Relaxed structures: Pnma Ca2Sn(100) on C2/c ZnSiO3(110)

2 cells of Ca2Sn(100) on 3 of ZnSiO3(110), with [010] along [001]; the film is strained by +4.8% and +1.1% in the plane and −4.7% along its normal. The learned potential PET-MAD placed the film on the substrate, for up to three pairs of terminations. DFT then relaxed up to 6 Å on each side of the interface, with the rest of the substrate held and the rest of the film rigid, and the same atoms of each slab alone.

The interface (48 Ca, 108 O, 36 Si, 24 Sn and 36 Zn atoms), relaxed in r2SCAN+rVV10:
252
Lattice="5.2836 0 0 0.0548 19.2781 0 0 0 56" pbc="T T F"
O 0.336 5.266 7.16
O 3.876 11.692 7.16
O 2.133 18.118 7.16
O 0.412 2.439 7.663
O 3.953 8.865 7.663
O 2.21 15.291 7.663
Zn 1.426 0.516 7.803
Zn 4.966 6.942 7.803
Zn 3.223 13.368 7.803
Si 0.43 4.017 8.134
Si 3.971 10.443 8.134
Si 2.228 16.869 8.134
O 3.279 6.35 8.583
O 1.536 12.776 8.583
O 5.077 19.202 8.583
Zn 4.291 1.724 8.833
Zn 2.548 8.149 8.833
Zn 0.806 14.576 8.833
O 4.341 3.978 9.136
O 2.598 10.404 9.136
O 0.856 16.83 9.136
O 1.712 4.188 9.153
O 5.253 10.614 9.153
O 3.51 17.04 9.153
O 2.535 1.088 9.366
Si 3.084 5.01 9.446
O 0.792 7.514 9.366
Si 1.341 11.436 9.446
O 4.332 13.94 9.366
Si 4.882 17.862 9.446
Si 2.087 1.399 10.887
O 0.555 2.017 10.865
Si 0.345 7.824 10.887
O 4.095 8.443 10.865
Si 3.885 14.251 10.887
O 2.352 14.869 10.865
O 2.975 5.383 11.02
O 1.232 11.809 11.02
O 4.773 18.235 11.02
O 3.216 2.472 11.405
O 1.473 8.898 11.405
O 5.013 15.324 11.405
Zn 1.373 4.825 11.857
Zn 4.913 11.251 11.857
Zn 3.17 17.677 11.857
O 2.109 0.181 11.969
Si 4.729 2.445 12.017
O 0.366 6.607 11.969
Si 2.986 8.871 12.017
O 3.907 13.033 11.969
Si 1.243 15.297 12.017
O 5.099 3.924 12.522
O 3.356 10.35 12.522
O 1.613 16.776 12.522
Zn 4.018 5.697 12.731
Zn 2.275 12.123 12.731
Zn 0.532 18.549 12.731
O 4.785 1.278 13.149
O 3.042 7.704 13.149
O 1.299 14.13 13.149
O 2.351 5.031 13.648
O 0.608 11.457 13.648
O 4.149 17.883 13.648
Zn 3.119 0.612 14.066
Zn 1.376 7.038 14.066
Zn 4.916 13.464 14.066
O 2.037 2.385 14.275
O 0.294 8.811 14.275
O 3.834 15.237 14.275
O 4.993 6.125 14.736
O 3.25 12.55 14.736
O 1.507 18.977 14.736
Si 2.346 3.879 14.802
Si 0.603 10.305 14.802
Si 4.143 16.731 14.802
Zn 0.477 1.469 14.919
Zn 4.018 7.895 14.919
Zn 2.275 14.321 14.919
O 3.812 3.898 15.517
O 2.069 10.325 15.517
O 0.326 16.75 15.517
O 4.2 0.829 15.838
O 2.458 7.255 15.838
O 0.715 13.681 15.838
O 1.171 4.26 15.877
Si 4.987 4.975 15.894
O 4.711 10.686 15.877
Si 3.244 11.401 15.894
O 2.968 17.112 15.877
Si 1.502 17.827 15.894
Si 3.892 1.363 17.329
O 2.425 2.078 17.346
Si 2.149 7.789 17.329
O 0.682 8.504 17.346
Si 0.406 14.215 17.329
O 4.223 14.93 17.346
O 4.679 5.509 17.385
O 2.936 11.935 17.385
O 1.193 18.361 17.385
O 5.067 2.44 17.706
O 3.324 8.866 17.706
O 1.581 15.292 17.706
Zn 3.119 4.87 18.304
Zn 1.376 11.296 18.304
Zn 4.916 17.722 18.304
Si 1.25 2.46 18.421
Si 4.79 8.886 18.421
Si 3.047 15.312 18.421
O 3.886 0.214 18.487
O 2.143 6.64 18.487
O 0.4 13.066 18.487
O 1.559 3.953 18.948
O 5.099 10.379 18.948
O 3.356 16.805 18.948
Zn 0.477 5.726 19.157
Zn 4.018 12.152 19.157
Zn 2.275 18.578 19.157
O 1.244 1.307 19.575
O 4.785 7.733 19.575
O 3.042 14.159 19.575
O 4.094 5.06 20.074
O 2.351 11.486 20.074
O 0.608 17.912 20.074
Zn 4.862 0.641 20.492
Zn 3.119 7.067 20.492
Zn 1.376 13.493 20.492
O 3.722 2.412 20.716
O 2.007 8.846 20.721
O 0.293 15.284 20.696
Si 4.141 3.889 21.196
O 1.472 6.12 21.167
Si 2.363 10.335 21.235
O 5.009 12.577 21.153
Si 0.597 16.765 21.22
O 3.251 19.012 21.154
Zn 2.178 1.492 21.365
Zn 0.477 7.915 21.373
Zn 4.048 14.311 21.353
O 0.401 3.792 21.745
O 3.876 10.312 21.848
O 2.029 16.841 22.015
O 0.656 0.716 22.288
Si 1.445 4.958 22.317
O 4.195 7.291 22.259
O 1.231 10.797 22.339
Si 4.99 11.425 22.332
O 2.448 13.822 22.253
O 4.721 17.171 22.323
Si 3.257 17.892 22.33
O 3.048 4.386 22.38
O 4.139 2.068 23.643
Si 0.322 1.379 23.734
O 2.446 8.569 23.738
Si 2.037 14.282 23.737
O 0.495 14.857 23.672
O 0.902 5.344 23.756
Si 3.925 7.877 23.759
O 4.557 11.981 23.764
O 2.955 18.436 23.825
O 1.541 2.424 24.024
O 5.122 8.97 24.044
Zn 4.306 5.021 24.059
O 3.172 15.4 24.236
Zn 1.167 17.94 24.209
Zn 2.972 11.463 24.537
Si 2.996 2.376 24.783
Si 1.289 8.981 24.821
Si 4.704 15.364 24.807
O 3.955 6.721 24.878
O 2.027 13.148 24.873
O 0.265 0.293 24.958
O 5.277 16.857 25.174
O 3.393 3.855 25.321
O 1.689 10.45 25.413
Zn 3.784 18.648 25.812
O 2.943 1.284 25.945
O 1.211 8.077 26.13
O 4.847 14.574 26.216
Zn 0.958 13.005 26.479
Ca 5.269 6.445 26.701
Zn 2.53 4.216 27.021
Ca 1.147 0.771 27.174
Ca 0.995 16.279 27.155
Ca 1.368 9.737 27.659
Sn 3.635 17.829 28.376
Ca 3.882 14.385 28.471
Sn 0.917 3.497 28.855
Sn 3.871 8.272 29.016
Sn 1.255 12.848 28.971
Ca 3.613 5.26 29.626
Ca 3.625 1.431 30.249
Ca 3.841 11.087 30.38
Ca 1.158 17.081 30.714
Ca 1.138 7.589 30.759
Ca 1.121 13.451 31.989
Ca 1.077 3.818 32.081
Sn 1.077 0.69 32.504
Sn 1.104 10.329 32.504
Sn 3.731 5.508 32.622
Sn 3.758 15.147 32.622
Ca 3.745 8.634 33.168
Ca 3.772 18.273 33.168
Ca 3.727 2.649 34.297
Ca 3.754 12.288 34.297
Ca 1.092 6.384 34.6
Ca 1.119 16.023 34.6
Ca 1.078 0.4 35.729
Ca 1.105 10.039 35.729
Sn 1.089 3.527 36.277
Sn 1.116 13.166 36.277
Sn 3.746 8.349 36.384
Sn 3.773 17.988 36.384
Ca 3.732 5.224 36.93
Ca 3.76 14.863 36.93
Ca 3.722 1.568 38.063
Ca 3.749 11.207 38.063
Ca 1.1 7.471 38.365
Ca 1.128 17.11 38.365
Ca 1.088 3.819 39.492
Ca 1.115 13.458 39.492
Sn 1.077 0.69 40.038
Sn 1.104 10.329 40.038
Sn 3.731 5.508 40.156
Sn 3.758 15.147 40.156
Ca 3.745 8.634 40.701
Ca 3.772 18.273 40.701
Ca 3.727 2.649 41.831
Ca 3.754 12.288 41.831
Ca 1.092 6.384 42.133
Ca 1.119 16.023 42.133
Ca 1.078 0.4 43.263
Ca 1.105 10.039 43.263
Sn 1.089 3.527 43.81
Sn 1.116 13.166 43.81
Sn 3.746 8.349 43.918
Sn 3.773 17.988 43.918
Ca 3.732 5.224 44.41
Ca 3.759 14.864 44.41
Ca 3.719 1.604 45.583
Ca 3.746 11.243 45.583
Ca 1.098 7.448 45.982
Ca 1.125 17.087 45.982
Ca 1.083 3.96 46.943
Ca 1.111 13.599 46.943
Sn 3.726 5.463 47.585
Sn 3.753 15.103 47.585
Sn 1.078 0.813 47.797
Sn 1.105 10.452 47.797
Ca 3.747 8.498 48.23
Ca 3.774 18.137 48.23
Ca 3.731 2.604 49.066
Ca 3.759 12.243 49.066

The strained slab of Pnma Ca2Sn(100) alone (48 Ca and 24 Sn atoms), relaxed in r2SCAN+rVV10:
72
Lattice="5.2836 0 0 0.0548 19.2781 0 0 0 35.84" pbc="T T F"
Ca 1.075 6.491 7.022
Ca 1.099 16.127 7.018
Ca 1.054 0.587 7.84
Ca 1.084 10.223 7.861
Sn 3.748 17.912 8.248
Sn 3.723 8.271 8.258
Sn 1.073 3.629 8.549
Sn 1.099 13.27 8.551
Ca 3.715 5.136 9.158
Ca 3.741 14.778 9.158
Ca 3.698 1.619 10.127
Ca 3.728 11.265 10.133
Ca 1.078 7.47 10.529
Ca 1.106 17.114 10.524
Ca 1.064 3.843 11.719
Ca 1.091 13.484 11.719
Sn 1.053 0.719 12.211
Sn 1.081 10.358 12.211
Sn 3.707 5.537 12.33
Sn 3.735 15.175 12.33
Ca 3.721 8.663 12.875
Ca 3.749 18.302 12.875
Ca 3.703 2.678 14.004
Ca 3.731 12.317 14.004
Ca 1.069 6.413 14.307
Ca 1.096 16.052 14.307
Ca 1.054 0.429 15.437
Ca 1.082 10.068 15.437
Sn 1.065 3.556 15.984
Sn 1.092 13.195 15.984
Sn 3.722 8.378 16.091
Sn 3.75 18.017 16.091
Ca 3.709 5.253 16.637
Ca 3.736 14.892 16.637
Ca 3.698 1.597 17.771
Ca 3.726 11.236 17.771
Ca 1.077 7.5 18.072
Ca 1.104 17.139 18.072
Ca 1.064 3.848 19.2
Ca 1.091 13.487 19.2
Sn 1.053 0.719 19.745
Sn 1.081 10.358 19.745
Sn 3.707 5.537 19.863
Sn 3.735 15.175 19.863
Ca 3.721 8.663 20.409
Ca 3.749 18.302 20.409
Ca 3.703 2.678 21.538
Ca 3.731 12.317 21.538
Ca 1.069 6.413 21.841
Ca 1.096 16.052 21.841
Ca 1.054 0.429 22.971
Ca 1.082 10.068 22.971
Sn 1.065 3.556 23.518
Sn 1.092 13.195 23.518
Sn 3.722 8.378 23.625
Sn 3.75 18.017 23.625
Ca 3.708 5.253 24.117
Ca 3.735 14.893 24.117
Ca 3.695 1.633 25.291
Ca 3.722 11.272 25.291
Ca 1.074 7.477 25.69
Ca 1.101 17.116 25.69
Ca 1.06 3.989 26.651
Ca 1.087 13.628 26.651
Sn 3.702 5.492 27.293
Sn 3.73 15.132 27.293
Sn 1.054 0.842 27.505
Sn 1.081 10.481 27.505
Ca 3.723 8.527 27.937
Ca 3.751 18.166 27.937
Ca 3.707 2.634 28.774
Ca 3.735 12.273 28.774
